Relaxed structures from a DFT study of one Co atom on free-standing monolayer h-BN with a single N vacancy

They can include metastable forms and reference structures, such as a clean host or a free molecule. Learned potentials proposed many of the starting structures, and made any amorphous part.

A slab (B36CoN35, net moment 2 μB), relaxed in r2SCAN+rVV10:
72
Lattice="14.9964 0 0 -7.4982 12.9873 0 0 0 14" pbc="T T F"
B 6.231 0.712 6.195
B 8.729 0.712 6.196
N 6.231 2.155 6.187
N 8.73 2.155 6.19
B 4.981 2.876 6.218
B 7.48 2.876 6.174
B 9.98 2.876 6.224
N 2.482 4.322 6.237
N 4.981 4.319 6.184
N 7.48 4.319 6.167
N 9.98 4.319 6.191
N 12.478 4.322 6.244
B -1.267 5.041 6.234
B 1.232 5.04 6.23
B 3.731 5.041 6.189
B 6.231 5.041 6.171
B 8.73 5.041 6.174
B 11.229 5.041 6.197
N -1.267 6.483 6.177
N 1.232 6.483 6.173
N 3.731 6.484 6.167
N 6.231 6.484 6.184
N 8.73 6.484 6.187
N 11.23 6.484 6.175
B -2.517 7.205 6.173
B -0.018 7.205 6.165
B 2.481 7.205 6.166
B 4.981 7.205 6.189
B 7.48 7.205 6.218
B 9.98 7.205 6.195
N -2.518 8.649 6.178
N -0.018 8.648 6.152
N 2.482 8.649 6.173
N 4.98 8.647 6.236
N 9.981 8.646 6.241
B -3.767 9.37 6.234
B -1.268 9.37 6.167
B 1.232 9.37 6.164
B 3.731 9.37 6.23
N -1.268 10.813 6.178
N 1.233 10.813 6.176
B -2.518 11.534 6.234
B -0.018 11.534 6.172
B 2.482 11.535 6.233
N -2.515 12.977 6.241
N -0.018 12.977 6.175
N 2.479 12.977 6.244
B 3.737 0.712 6.343
B 11.223 0.712 6.347
N 3.734 2.156 6.306
N 11.227 2.156 6.313
B 2.485 2.882 6.341
B 12.476 2.882 6.347
N -0.018 4.318 6.288
N 7.48 8.646 6.306
B 6.227 9.364 6.341
B 8.733 9.364 6.342
N -3.768 10.813 6.289
N 3.732 10.814 6.288
N 1.24 2.17 6.513
N 13.72 2.17 6.517
B -0.018 2.882 6.452
N 6.222 10.798 6.513
N 8.739 10.798 6.513
B -5.012 11.532 6.452
B 4.976 11.532 6.452
N -5 12.977 6.513
N 4.963 12.977 6.517
B 1.292 0.747 6.8
B 13.669 0.747 6.804
B 7.48 11.464 6.801
Co 7.481 12.976 7.848

A slab (B36CoN35, net moment 2 μB), relaxed in r2SCAN+rVV10:
72
Lattice="14.9964 0 0 -7.4982 12.9873 0 0 0 14" pbc="T T F"
Co 7.481 12.979 6.152
B 1.292 0.747 7.2
B 13.668 0.747 7.198
B 7.48 11.465 7.196
N 1.24 2.17 7.487
N 13.72 2.17 7.486
B -0.018 2.882 7.548
N 6.221 10.798 7.483
N 8.739 10.798 7.483
B -5.012 11.531 7.547
B 4.976 11.532 7.548
N -4.999 12.977 7.486
N 4.963 12.977 7.487
B 3.737 0.712 7.659
B 11.223 0.712 7.659
N 3.734 2.156 7.695
N 11.227 2.156 7.693
B 2.485 2.882 7.658
B 12.476 2.882 7.656
N -0.018 4.318 7.711
N 7.48 8.645 7.686
B 6.228 9.364 7.652
B 8.733 9.364 7.652
N -3.768 10.814 7.711
N 3.732 10.813 7.712
B 6.231 0.712 7.811
B 8.73 0.712 7.811
N 6.231 2.155 7.817
N 8.73 2.155 7.816
B 4.981 2.876 7.783
B 7.48 2.876 7.83
B 9.98 2.876 7.781
N 2.482 4.322 7.76
N 4.981 4.319 7.814
N 7.48 4.319 7.833
N 9.98 4.319 7.812
N 12.478 4.322 7.758
B -1.267 5.04 7.766
B 1.232 5.04 7.767
B 3.732 5.041 7.807
B 6.231 5.041 7.827
B 8.73 5.041 7.825
B 11.229 5.041 7.804
N -1.267 6.483 7.822
N 1.231 6.483 7.823
N 3.731 6.484 7.826
N 6.231 6.484 7.81
N 8.73 6.484 7.809
N 11.23 6.484 7.823
B -2.517 7.205 7.827
B -0.018 7.205 7.833
B 2.481 7.205 7.829
B 4.981 7.205 7.804
B 7.48 7.205 7.776
B 9.98 7.205 7.802
N -2.518 8.649 7.822
N -0.018 8.648 7.848
N 2.482 8.649 7.824
N 4.979 8.646 7.756
N 9.981 8.646 7.755
B -3.767 9.37 7.765
B -1.268 9.37 7.835
B 1.232 9.37 7.836
B 3.731 9.37 7.767
N -1.268 10.813 7.827
N 1.233 10.813 7.827
B -2.518 11.534 7.77
B -0.018 11.534 7.834
B 2.482 11.534 7.77
N -2.515 12.977 7.763
N -0.018 12.977 7.833
N 2.479 12.977 7.763
